Relaxed crystal structures

Hf2Cu2Ga3 (I4/mmm), relaxed in r2SCAN:
{"group": "I4/mmm", "cell": {"a": 3.01, "c": 24.144}, "sites": [["Ga", "2a", 0, 0, 0], ["Hf", "4e", 0, 0, 0.4165], ["Ga", "4e", 0, 0, 0.1646], ["Cu", "4e", 0, 0, 0.2784]]}
